Relaxed surfaces of Cu2HgIn2S5 (Cm)

Miller indices refer to the conventional cell with roughly a = 20.9 Å, b = 4.0 Å, c = 5.6 Å, beta = 105.6°. A slab's termination, or an adsorbate's site, needn't be the most stable one. Unless it was free, the lattice is the bulk crystal's, which may come from another functional.

A (20-1) slab (8 Cu, 4 Hg, 8 In and 20 S atoms), relaxed in RPBE with the first 27 atoms held:
40
Lattice="8.1185 0 0 2.0296 10.5993 0 0 0 25.3632" pbc="T T F"
S 2.028 4.376 6.478
S 6.081 4.601 6.505
Cu 2.032 6.504 6.673
S 6.093 8.29 7.677
S 2.033 8.424 7.653
Cu 10.137 10.586 7.667
Cu 6.101 10.431 7.917
In 4.139 4.251 7.961
In 8.032 4.273 7.954
S 4.055 1.807 8.782
S 8.12 1.828 8.766
In 4.059 7.924 9.225
In 8.119 7.924 9.225
S 4.059 5.547 10.206
S 8.119 5.547 10.206
Hg 2.03 1.098 10.275
Hg 6.089 1.098 10.275
S 4.059 9.359 11.297
S 8.119 9.359 11.297
Cu 2.03 5.278 11.432
Cu 6.089 5.278 11.432
S 2.03 3.034 12.212
S 6.089 3.034 12.212
Cu 2.03 9.033 12.432
Cu 6.089 9.033 12.432
S 2.03 6.799 13.238
S 6.089 6.799 13.238
In 4.028 2.495 13.695
In 8.098 2.501 13.7
S 0.505 0.103 14.143
S 4.563 0.098 14.135
In 4.039 6.387 14.796
In 8.112 6.394 14.796
S 3.905 3.985 15.726
S 8.203 3.994 15.731
Hg 5.219 9.506 15.685
Hg 9.281 9.512 15.691
Cu 6.055 3.954 15.879
S 3.898 7.879 16.778
S 7.952 7.888 16.778

A (20-1) slab with N added as an adsorbate (8 Cu, 4 Hg, 8 In, 1 N and 20 S atoms), relaxed in RPBE with the first 27 atoms held:
41
Lattice="8.1185 0 0 2.0296 10.5993 0 0 0 25.3632" pbc="T T F"
S 3.893 7.875 6.09
S 7.949 7.878 6.089
Cu 6.06 3.943 6.997
S 3.911 3.973 7.155
S 8.208 3.977 7.152
Hg 5.209 9.505 7.185
Hg 9.269 9.507 7.178
In 4.04 6.38 8.07
In 8.113 6.382 8.068
S 0.506 0.09 8.722
S 4.566 0.087 8.731
In 4.059 2.485 9.19
In 8.119 2.485 9.19
S 2.03 6.799 9.625
S 6.089 6.799 9.625
Cu 2.03 9.033 10.431
Cu 6.089 9.033 10.431
S 2.03 3.034 10.651
S 6.089 3.034 10.651
Cu 2.03 5.278 11.432
Cu 6.089 5.278 11.432
S 4.059 9.359 11.566
S 8.119 9.359 11.566
Hg 2.03 1.098 12.588
Hg 6.089 1.098 12.588
S 4.059 5.547 12.657
S 8.119 5.547 12.657
In 4.254 7.895 13.602
In 7.993 7.897 13.606
S 4.056 1.843 14.071
S 8.118 1.819 14.098
N 6.122 8.153 14.665
In 4.135 4.27 14.902
In 8.032 4.272 14.919
S 2.06 8.383 15.033
Cu 2.023 10.54 15.144
Cu 4.082 0.271 15.556
Cu 2.039 6.521 16.111
S 6.127 8.84 16.23
S 6.079 4.637 16.349
S 2.027 4.397 16.384

A (20-1) slab with N added as an adsorbate (8 Cu, 4 Hg, 8 In, 1 N and 20 S atoms), relaxed in RPBE with the first 27 atoms held:
41
Lattice="8.1185 0 0 2.0296 10.5993 0 0 0 25.3632" pbc="T T F"
S 2.028 4.376 6.478
S 6.081 4.601 6.505
Cu 2.032 6.504 6.673
S 6.093 8.29 7.677
S 2.033 8.424 7.653
Cu 10.137 10.586 7.667
Cu 6.101 10.431 7.917
In 4.139 4.251 7.961
In 8.032 4.273 7.954
S 4.055 1.807 8.782
S 8.12 1.828 8.766
In 4.059 7.924 9.225
In 8.119 7.924 9.225
S 4.059 5.547 10.206
S 8.119 5.547 10.206
Hg 2.03 1.098 10.275
Hg 6.089 1.098 10.275
S 4.059 9.359 11.297
S 8.119 9.359 11.297
Cu 2.03 5.278 11.432
Cu 6.089 5.278 11.432
S 2.03 3.034 12.212
S 6.089 3.034 12.212
Cu 2.03 9.033 12.432
Cu 6.089 9.033 12.432
S 2.03 6.799 13.238
S 6.089 6.799 13.238
In 4.035 2.501 13.694
In 8.108 2.476 13.675
S 0.384 0.055 14.148
S 4.513 0.085 14.148
In 8.136 6.322 14.816
In 4.041 6.38 14.781
Hg 5.034 9.574 15.621
S 8.208 3.883 15.748
S 3.912 3.987 15.73
Cu 6.06 3.908 15.897
Hg 9.211 9.923 16.007
S 3.842 7.882 16.757
S 7.908 7.357 17.241
N 8.064 8.935 17.452

A (20-1) slab (8 Cu, 4 Hg, 8 In and 20 S atoms), relaxed in RPBE with the first 27 atoms held:
40
Lattice="8.1185 0 0 2.0296 10.5993 0 0 0 25.3632" pbc="T T F"
S 3.893 7.875 6.09
S 7.949 7.878 6.089
Cu 6.06 3.943 6.997
S 3.911 3.973 7.155
S 8.208 3.977 7.152
Hg 5.209 9.505 7.185
Hg 9.269 9.507 7.178
In 4.04 6.38 8.07
In 8.113 6.382 8.068
S 0.506 0.09 8.722
S 4.566 0.087 8.731
In 4.059 2.485 9.19
In 8.119 2.485 9.19
S 2.03 6.799 9.625
S 6.089 6.799 9.625
Cu 2.03 9.033 10.431
Cu 6.089 9.033 10.431
S 2.03 3.034 10.651
S 6.089 3.034 10.651
Cu 2.03 5.278 11.432
Cu 6.089 5.278 11.432
S 4.059 9.359 11.566
S 8.119 9.359 11.566
Hg 2.03 1.098 12.588
Hg 6.089 1.098 12.588
S 4.059 5.547 12.657
S 8.119 5.547 12.657
In 4.212 7.9 13.573
In 8.069 7.903 13.578
S 4.053 1.824 14.075
S 8.116 1.831 14.097
In 4.108 4.263 14.918
In 8.006 4.275 14.92
Cu 6.126 10.449 14.937
S 2.082 8.392 15.061
Cu 2.038 10.551 15.133
S 6.139 8.306 15.208
Cu 2.029 6.517 16.119
S 1.997 4.396 16.395
S 6.054 4.626 16.364

A (100) slab with N added as an adsorbate (4 Cu, 2 Hg, 4 In, 1 N and 10 S atoms), relaxed in RPBE with the first 12 atoms held:
21
Lattice="4.0593 5.7286 0 -4.0593 5.7286 0 0 0 22.5666" pbc="T T F"
S -2.03 4.555 5.833
S 2.03 4.555 5.833
Cu 0 5.375 6.382
Cu 0 11.103 6.382
In -2.03 2.979 7.707
In 2.03 2.979 7.707
S 0 1.416 7.906
S 0 7.144 7.906
Cu 0 0.062 9.81
Cu 0 5.791 9.81
S -2.03 4.538 9.884
S 2.03 4.538 9.884
S -0.044 1.451 11.704
S 0.044 7.18 11.704
In 2.03 2.931 11.884
In -2.03 3.072 11.932
N 2.03 3.197 14.022
Hg -0.05 0.178 14.095
S -2.03 4.235 14.115
Hg 0.05 5.906 14.095
S 2.03 4.455 14.969

A (100) slab (4 Cu, 2 Hg, 4 In and 10 S atoms), relaxed in r2SCAN+rVV10 with the first 9 atoms held:
20
Lattice="3.9478 0 0 0 5.5656 0 0 0 32.283" pbc="T T F"
S 0 1.375 12.851
In 1.974 2.908 12.988
Hg 0 0.137 15.181
S 1.974 4.069 15.152
S 0 1.71 17.102
Cu 1.974 2.853 17.111
In 0 0.138 18.994
S 1.974 4.18 18.988
Cu 1.974 2.89 20.89
S 1.974 4.468 7.075
Cu 0 5.27 7.659
In 1.974 2.939 8.948
S 0 1.406 9.131
Cu 0 0.038 10.967
S 1.974 4.413 11.04
S 0 1.699 20.999
S 1.974 4.257 22.739
In 0 0.213 22.973
Hg 1.974 2.692 24.721
S 0 1.183 25.239

A (71-2) slab (12 Cu, 6 Hg, 12 In and 30 S atoms), relaxed in r2SCAN+rVV10 with the first 20 atoms held:
60
Lattice="9.6601 0 0 -3.2047 11.4671 0 0 0 24.5306" pbc="T T F"
S 3.978 4.595 11.11
Cu 0.051 6.932 11.24
S 0.815 9.1 11.241
S 0.812 2.07 11.338
Hg 6.532 4.72 11.266
In 3.306 9.159 11.332
Cu -3.155 11.357 11.347
In 3.309 2.247 11.369
S 7.439 7.026 11.42
S 7.408 0.033 11.451
S 0.751 5.732 13.08
Hg 3.306 5.857 13.236
Cu 6.484 8.069 13.21
S -2.412 10.237 13.211
Cu 6.483 1.027 13.317
S 7.246 3.207 13.308
In 0.082 3.384 13.339
In 0.08 10.296 13.302
S 4.182 1.169 13.421
S 4.212 8.163 13.39
S 0.978 2.179 7.063
S 4.138 4.95 7.117
S 0.945 9.392 7.239
S 7.317 6.869 7.333
S 4.069 11.323 7.354
Hg 3.485 2.788 7.784
In -0.038 0.193 7.909
Cu 6.198 4.998 7.859
In -0.01 7.331 7.964
Cu 3.016 9.448 7.984
Hg 0.114 3.557 9.008
S 7.22 3.448 9.126
Cu 3.388 5.668 9.119
S 3.981 7.917 9.296
Cu 0.179 10.089 9.257
S 4.008 0.894 9.372
In 6.511 1.088 9.371
In 6.449 7.971 9.363
S 1.086 5.795 9.496
S -2.161 10.259 9.558
S 7.19 6.924 15.075
S 4.084 11.271 15.123
S 1.054 2.303 15.34
S 4.055 4.312 15.28
In 6.562 4.587 15.309
Cu 3.321 9.078 15.326
S 1.01 9.242 15.323
In -3.069 11.457 15.299
Cu 3.4 2.052 15.426
Hg 0.076 6.896 15.374
Cu -0.106 10.65 16.641
In 6.163 1.32 16.677
Cu -0.147 3.621 16.677
In 2.976 5.922 16.803
Hg 6.137 8.434 16.86
S 7.385 3.375 17.296
S 3.92 1.086 17.406
S 0.701 5.513 17.445
S 3.771 8.109 17.372
S -2.21 10.434 17.354

A (312) slab (12 Cu, 6 Hg, 12 In and 30 S atoms), relaxed in r2SCAN+rVV10 with the first 20 atoms held:
60
Lattice="9.6601 0 0 3.269 11.4218 0 0 0 24.5887" pbc="T T F"
S 3.999 2.137 11.126
S 10.391 4.735 11.21
S 4.022 9.15 11.205
Cu 3.279 11.324 11.228
In 6.495 2.199 11.294
Cu 9.691 6.929 11.313
In 6.513 9.101 11.302
Hg 3.285 4.663 11.396
S 10.637 11.307 11.403
S 7.419 6.821 11.485
S 0.772 1.014 13.103
S 7.164 3.612 13.188
S 10.455 8.027 13.183
Cu 9.712 10.201 13.206
In 3.268 1.076 13.271
Cu 6.464 5.806 13.291
In 3.286 7.978 13.28
Hg 9.719 3.54 13.374
S 7.41 10.183 13.381
S 4.192 5.698 13.463
S 7.241 6.889 6.911
S 4.142 1.988 7.199
S 10.497 4.439 7.228
S 4.2 8.919 7.203
S 10.514 11.368 7.313
In 3.192 4.075 7.812
Hg 9.441 6.941 7.839
Cu 6.325 8.714 7.791
Cu 6.222 1.835 7.904
In 3.179 10.917 7.948
Cu 3.318 1.116 9.12
S 7.174 3.376 9.209
S 4.005 5.874 9.245
Hg 6.588 6.112 9.204
Cu 3.359 8.141 9.158
S 7.184 10.265 9.207
In 9.652 3.354 9.271
In 9.663 10.227 9.34
S 1.002 1.075 9.493
S 10.752 8.007 9.563
S 10.455 11.415 15.009
S 7.282 6.977 15.108
S 3.918 2.498 15.212
In 9.777 6.751 15.243
S 4.256 9.107 15.305
In 3.291 11.395 15.28
Hg 6.492 2.494 15.414
S 10.711 4.508 15.442
Cu 3.367 4.806 15.426
Cu 6.623 9.199 15.355
Cu 3.119 7.687 16.608
In 9.41 9.934 16.639
Cu 9.404 3.211 16.684
Hg 2.914 0.849 16.836
In 6.177 5.546 16.782
S 0.507 1.21 17.324
S 10.646 7.956 17.258
S 3.898 5.782 17.4
S 7.159 10.078 17.414
S 7.373 3.545 17.492

A (010) slab (12 Cu, 6 Hg, 12 In and 30 S atoms), relaxed in r2SCAN+rVV10:
60
Lattice="5.5656 0 0 0.1116 19.8635 0 0 0 24.2095" pbc="T T F"
S 1.258 17.907 6.828
S 1.686 9.888 6.853
S 1.34 1.821 7.022
S 1.413 5.62 6.957
S 1.725 13.829 7.098
Hg 0.42 7.814 7.494
Cu 0.454 3.746 7.679
In 0.431 15.816 7.667
Cu 0.46 19.813 7.705
In 0.596 11.775 7.82
Hg 2.764 18.144 8.815
In 2.845 5.792 8.933
Cu 2.638 9.963 8.938
In 2.762 1.913 8.964
S 3.986 8.017 9.038
S 4.346 3.85 9.185
S 4.149 11.822 9.199
Cu 2.829 13.755 9.15
S 4.134 15.69 9.245
S 4.445 19.859 9.292
S 1.257 1.876 11.044
S 1.314 5.722 10.985
S 1.641 9.943 11.006
Cu 0.023 3.81 11.125
Hg 5.573 8.027 11.107
S 1.617 13.81 11.13
S 1.336 17.89 11.08
Cu 5.664 19.825 11.234
In 0.066 11.829 11.282
In 5.653 15.785 11.278
In 2.793 1.897 12.927
In 2.814 5.853 12.932
Cu 2.825 9.894 12.976
S 4.344 3.878 13.079
S 4.063 7.958 13.129
Cu 2.861 13.742 13.085
Hg 2.846 17.958 13.102
S 4.368 0.011 13.203
S 4.096 11.808 13.166
S 4.153 15.654 13.225
S 1.607 9.927 14.918
S 1.311 1.89 15.01
S 1.295 5.758 14.965
S 1.619 13.782 15.024
Cu 5.556 3.823 15.059
In 5.6 11.844 15.246
S 1.259 17.949 15.171
Cu 5.365 0.031 15.271
In 0.118 15.723 15.276
Hg 5.491 8.212 15.395
In 3.323 1.843 16.39
In 3.158 5.885 16.543
Cu 3.187 9.881 16.504
Cu 3.293 13.678 16.53
Hg 3.258 17.746 16.715
S 4.452 3.898 17.111
S 4.178 11.753 17.188
S 4.252 15.552 17.252
S 3.985 7.976 17.382
S 4.525 19.819 17.356

A (112) slab (10 Cu, 5 Hg, 10 In and 25 S atoms), relaxed in r2SCAN+rVV10 with the first 18 atoms held:
50
Lattice="9.6601 0 0 0.0422 10.4867 0 0 0 24.9003" pbc="T T F"
Cu 9.691 8.3 10.759
S 7.419 8.226 10.948
S 0.731 6.126 11.071
Hg 3.285 6.09 11.268
S 3.999 3.558 11.478
In 6.495 3.651 11.632
Cu 0.01 1.383 12
S 7.368 1.399 12.176
S 0.795 9.73 12.388
In 3.286 9.7 12.492
Cu 6.464 7.569 12.913
S 4.192 7.496 13.102
S 7.164 5.395 13.225
Hg 0.059 5.36 13.422
S 0.772 2.828 13.632
In 3.268 2.921 13.786
Cu 6.443 0.652 14.155
S 4.141 0.669 14.33
S 0.759 5.001 7.136
S 4.126 2.573 7.63
In 3.043 4.673 7.761
S 7.241 0.651 8.131
Cu 6.197 2.592 8.333
S 0.775 8.718 8.575
S 3.921 6.82 8.7
In 9.568 0.421 8.866
Cu 2.873 8.765 9.179
S 7.175 4.329 9.309
In 9.673 4.467 9.369
Hg 6.231 6.755 9.466
Cu 3.293 2.176 9.707
S 0.988 2.243 10.085
S 3.946 10.433 10.205
In 6.439 10.433 10.353
S 7.279 9.036 14.453
In 0.11 8.983 14.701
S 1.041 6.752 15.234
Cu 3.385 6.961 15.19
S 4.167 4.707 15.304
Hg 6.884 4.321 15.8
S 7.123 1.907 15.927
In 9.553 2.066 15.932
Cu 3.073 10.012 15.89
In 6.149 7.872 16.292
S 0.963 10.402 16.519
Cu 9.435 5.642 16.705
Hg 2.495 4.17 16.845
S 3.907 8.273 16.955
S 7.382 6.133 17.418
S 0.423 3.728 17.779

A (20-1) slab (12 Cu, 6 Hg, 12 In and 30 S atoms), relaxed in r2SCAN+rVV10 with the first 32 atoms held:
60
Lattice="7.8956 0 0 1.9739 10.3294 0 0 0 30.3939" pbc="T T F"
Hg 1.974 1.061 11.443
Hg 5.922 1.061 11.443
S 3.948 5.404 11.353
S 7.896 5.404 11.353
S 3.948 9.111 12.428
S 7.896 9.111 12.428
Cu 1.974 5.145 12.521
Cu 5.922 5.145 12.521
S 1.974 2.961 13.273
S 5.922 2.961 13.273
Cu 1.974 8.789 13.524
Cu 5.922 8.789 13.524
S 1.974 6.619 14.284
S 5.922 6.619 14.284
In 3.948 2.408 14.71
In 7.896 2.408 14.71
S 3.948 0.009 15.232
S 7.896 0.009 15.232
In 3.948 6.195 15.747
In 7.896 6.195 15.747
S 3.948 3.875 16.704
S 7.896 3.875 16.704
Hg 3.948 9.861 16.794
Hg 7.896 9.861 16.794
S 3.948 7.582 17.779
S 7.896 7.582 17.779
Cu 1.974 3.615 17.873
Cu 5.922 3.615 17.873
S 1.974 1.431 18.625
S 5.922 1.431 18.625
Cu 1.974 7.259 18.876
Cu 5.922 7.259 18.876
S 1.975 4.238 7.67
S 5.914 4.586 7.716
Cu 1.975 6.315 7.994
S 5.928 8.074 8.833
S 1.977 8.176 8.996
Cu 9.854 10.291 9.012
In 4.021 4.166 9.145
In 7.819 4.193 9.135
Cu 5.936 10.168 9.171
S 3.947 1.795 9.972
S 7.894 1.83 9.976
In 4.051 7.702 10.446
In 7.802 7.702 10.448
S 1.85 5.075 19.626
S 5.796 5.073 19.633
In 3.909 0.862 20.082
In 7.868 0.871 20.086
S 2.544 8.88 20.534
S 6.496 8.879 20.537
In 3.798 4.651 21.15
In 7.763 4.663 21.149
Hg 5.089 7.667 21.994
Hg 9.039 7.672 21.999
S 3.701 2.31 22.08
S 7.945 2.328 22.084
Cu 5.823 2.299 22.178
S 3.645 6.161 23.063
S 7.589 6.171 23.064

A (51-2) slab (10 Cu, 5 Hg, 10 In and 25 S atoms), relaxed in r2SCAN+rVV10 with the first 18 atoms held:
50
Lattice="9.6601 0 0 0.0221 10.5163 0 0 0 24.8684" pbc="T T F"
S 7.164 9.752 10.494
Hg 0.059 9.845 10.671
Cu 3.215 1.507 11.06
S 0.943 1.565 11.254
S 3.979 3.636 11.466
In 6.471 3.677 11.567
Cu 9.67 5.834 11.994
S 7.368 5.954 12.122
S 0.772 7.977 12.393
In 3.268 8.144 12.457
S 3.938 10.5 12.642
Hg 6.47 0.076 12.819
Cu 9.648 2.254 13.208
S 7.376 2.313 13.402
S 0.753 4.384 13.614
In 3.244 4.425 13.715
Cu 6.443 6.581 14.142
S 4.141 6.702 14.27
S 0.779 2.169 7.187
S 4.086 4.794 7.558
In 3.022 2.694 7.818
S 7.216 6.619 8.026
S 0.641 8.948 8.178
Cu 6.146 4.685 8.288
In 9.549 6.716 8.682
Hg 2.944 9.272 8.896
S 4.153 0.851 9.001
S 7.164 2.957 9.266
In 9.65 2.849 9.377
Cu 6.282 0.958 9.473
Cu 3.383 5.015 9.72
S 1.02 5.089 10.032
S 3.945 7.261 10.207
In 6.447 7.374 10.278
S 7.202 8.718 14.501
In 0.046 8.897 14.645
S 0.671 0.742 14.798
Hg 3.189 0.655 15.158
S 4.342 2.934 15.348
Cu 6.699 3.065 15.544
S 7.158 5.241 15.848
Cu 3.019 7.796 15.848
In 9.569 5.287 15.86
S 0.894 7.511 16.444
In 6.204 10.013 16.353
Cu 2.7 3.411 16.6
Hg 9.315 1.982 16.808
S 3.934 9.491 16.926
S 6.968 1.56 17.275
S 0.938 3.873 17.681

A (31-1) slab (8 Cu, 4 Hg, 8 In and 20 S atoms), relaxed in r2SCAN+rVV10 with the first 16 atoms held:
40
Lattice="6.8236 0 0 1.1732 10.4507 0 0 0 26.2068" pbc="T T F"
Cu 2.326 2.606 10.856
S 3.405 4.643 10.995
In 5.763 0.809 11.463
S 7.033 2.96 11.707
Cu 3.469 9.458 12.012
S 3.378 1.031 12.157
Hg 6.935 7.637 12.649
S 1.395 9.745 12.917
In 3.514 5.55 13.325
S 4.461 7.816 13.29
Cu 6.866 3.608 13.916
S 1.121 5.645 14.055
In 3.479 1.811 14.523
S 4.749 3.962 14.767
Cu 0.012 0.01 15.072
S 1.094 2.033 15.217
S 2.569 5.578 6.879
In 1.351 3.762 7.745
S 5.74 3.754 7.895
In 2.483 10.115 8.196
Cu 4.79 1.852 8.484
S 2.565 1.86 8.703
Hg 2.644 6.569 9.093
S 6.885 10.389 9.096
Cu 5.834 8.506 9.652
S 3.652 8.672 9.915
S 6.982 6.706 10.22
In 5.767 4.563 10.266
Hg 4.925 8.317 15.782
S 4.739 0.232 15.947
S 2.176 8.619 16.121
In 1.109 6.371 16.505
Cu 4.711 4.549 17.047
S 5.669 6.605 17.356
In 1.171 2.895 17.648
Cu 4.388 1.475 17.776
S 2.554 4.926 17.802
Hg 2.798 9.982 17.909
S 5.71 3.089 18.426
S 2.553 1.31 19.076

A (001) slab (12 Cu, 6 Hg, 12 In and 30 S atoms), relaxed in r2SCAN+rVV10 with the first 30 atoms held:
60
Lattice="7.8956 0 0 1.9739 10.2993 0 0 0 30.4408" pbc="T T F"
S 3.948 7.75 11.404
S 7.896 7.75 11.404
Cu 3.948 1.47 11.501
Cu 7.896 1.47 11.501
S 3.948 3.681 12.154
S 7.896 3.681 12.154
Cu 1.974 8.135 12.537
Cu 5.922 8.135 12.537
S 3.948 0.011 13.277
S 7.896 0.011 13.277
Hg 1.974 4.085 13.737
Hg 5.922 4.085 13.737
S 1.974 6.66 14.314
S 5.922 6.66 14.314
In 1.974 0.409 14.748
In 5.922 0.409 14.748
S 1.974 2.65 15.763
S 5.922 2.65 15.763
In 3.948 6.934 15.828
In 7.896 6.934 15.828
S 3.948 9.223 16.771
S 7.896 9.223 16.771
Cu 3.948 2.944 16.868
Cu 7.896 2.944 16.868
S 3.948 5.155 17.521
S 7.896 5.155 17.521
Cu 1.974 9.609 17.904
Cu 5.922 9.609 17.904
S 3.948 1.484 18.644
S 7.896 1.484 18.644
Hg 0.507 2.149 7.599
S 5.846 8.675 7.931
S 2.021 9.002 7.875
Cu 2.022 6.926 8.293
S 5.954 5.239 8.89
S 2.01 4.913 8.962
Hg 6.079 2.871 9.174
In 7.825 9.08 9.219
In 4.032 9.353 9.409
S 1.977 1.283 10.345
In 3.949 5.486 10.442
In 7.972 5.482 10.448
S 5.903 0.937 10.506
Hg 1.975 5.647 19.072
Hg 5.922 5.622 19.098
S 5.923 8.146 19.635
S 1.973 8.145 19.746
In 5.927 1.762 20.131
In 1.97 1.857 20.143
S 5.916 4.045 21.08
S 1.971 4.166 21.16
In 3.994 8.349 21.26
In 7.85 8.313 21.267
Cu 3.969 5.007 21.771
Cu 7.866 4.997 21.777
S 6.071 0.338 22.17
S 1.829 0.384 22.155
Cu 3.95 0.404 22.269
S 4.451 6.711 22.98
S 7.379 6.692 22.995

A (110) slab (6 Cu, 3 Hg, 6 In and 15 S atoms), relaxed in r2SCAN+rVV10 with the first 12 atoms held:
30
Lattice="5.5656 0 0 -2.727 10.126 0 0 0 25.5744" pbc="T T F"
S -1.496 7.443 10.66
Cu 2.853 9.364 11.042
S 1.341 1.08 11.408
Cu 0.052 2.945 11.779
S 1.375 4.801 12.148
Hg 0.137 7.087 12.602
S 1.71 8.97 12.976
In 2.865 0.7 13.345
S 4.423 2.63 13.729
In 2.908 4.551 14.111
S -1.496 6.673 14.532
Cu 2.853 8.594 14.914
S 1.552 1.891 7.273
Cu 0.116 0.566 8.072
S 1.558 5.456 8.088
Cu 0.501 3.496 8.411
Hg 0.372 7.356 8.987
S 1.519 9.627 9.215
In 2.76 1.476 9.35
S 4.399 3.339 9.9
In 2.892 5.283 10.152
S 1.354 0.307 15.32
Cu 0.026 2.215 15.699
S 1.4 4.069 16.044
In 0.638 10.123 16.691
Hg -0.187 6.518 16.787
S 1.779 8.056 16.913
In 3.266 3.919 17.61
S 4.537 1.832 17.742
S -1.27 5.652 18.802

A (100) slab (8 Cu, 4 Hg, 8 In and 20 S atoms), relaxed in r2SCAN+rVV10 with the first 22 atoms held:
40
Lattice="3.9478 0 0 0 11.1312 0 0 0 34.233" pbc="T T F"
Cu 0 0.163 12.908
Cu 0 5.729 12.908
S 1.974 4.534 12.98
S 1.974 10.1 12.98
S 0 1.487 14.801
S 0 7.052 14.801
In 1.974 3.019 14.938
In 1.974 8.585 14.938
Hg 0 0.248 17.131
S 1.974 4.181 17.102
Hg 0 5.814 17.131
S 1.974 9.746 17.102
S 0 1.822 19.052
Cu 1.974 2.965 19.061
S 0 7.388 19.052
Cu 1.974 8.531 19.061
In 0 0.25 20.944
S 1.974 4.291 20.938
In 0 5.815 20.944
S 1.974 9.857 20.938
Cu 1.974 3.002 22.84
Cu 1.974 8.567 22.84
S 0 6.831 6.903
Hg 1.974 8.085 7.589
Cu 0 5.51 8.701
S 1.974 4.419 8.908
S 1.974 10.081 9.136
Cu 0 10.962 9.673
In 1.974 3.087 10.895
S 0 6.968 10.964
S 0 1.543 11.087
In 1.974 8.471 11.058
S 0 1.833 22.846
S 0 7.303 22.968
S 1.974 10.119 24.536
S 1.974 4.129 24.841
In 0 5.602 24.872
In 0 0.635 25.15
Hg 1.974 8.306 26.153
S 0 6.993 26.945

A (11-2) slab (10 Cu, 5 Hg, 10 In and 25 S atoms), relaxed in r2SCAN+rVV10 with the first 18 atoms held:
50
Lattice="9.6601 0 0 -3.1845 9.9916 0 0 0 25.3351" pbc="T T F"
Cu 3.236 3.263 10.852
S 0.935 3.316 11.02
S 0.731 7.445 11.183
Hg 3.285 7.453 11.382
S 3.979 1.257 11.692
In 6.471 1.251 11.8
S 3.999 5.026 12.134
In 6.495 5.15 12.264
Cu 6.464 9.252 12.67
S 4.192 9.221 12.871
Cu 0.01 3.014 13.113
S 7.368 3.068 13.28
S 7.164 7.197 13.443
Hg 0.059 7.204 13.643
S 0.753 1.009 13.953
In 3.244 1.002 14.061
S 0.772 4.778 14.395
In 3.268 4.901 14.524
S 0.757 1.758 7.196
S 0.721 5.615 7.592
In 2.982 1.384 7.936
S 0.88 9.29 8.054
In 2.996 5.526 8.187
S 4.186 3.459 8.691
S 4.123 7.631 8.681
Cu 2.938 9.519 8.721
Cu 6.328 3.393 9.205
S 7.177 1.371 9.386
In 0.009 1.547 9.495
Hg 6.437 7.743 9.564
S 7.232 5.293 9.834
In 0.086 5.407 9.946
Cu 0.169 9.517 10.226
S -2.133 9.581 10.638
Cu 3.398 9.082 14.994
S 1.062 8.977 15.087
S 4.347 2.834 15.385
Cu 6.741 2.706 15.465
S 4.21 6.956 15.584
In -0.092 0.735 16.34
Hg 6.909 6.813 16.288
S 7.159 0.723 16.386
Cu 2.709 2.672 16.732
S 7.154 4.449 16.808
In -0.089 4.571 16.843
Cu -0.157 8.25 16.805
Hg 2.548 6.795 17.22
S -2.194 8.85 17.478
S 0.904 2.548 17.835
S 0.492 6.589 18.257
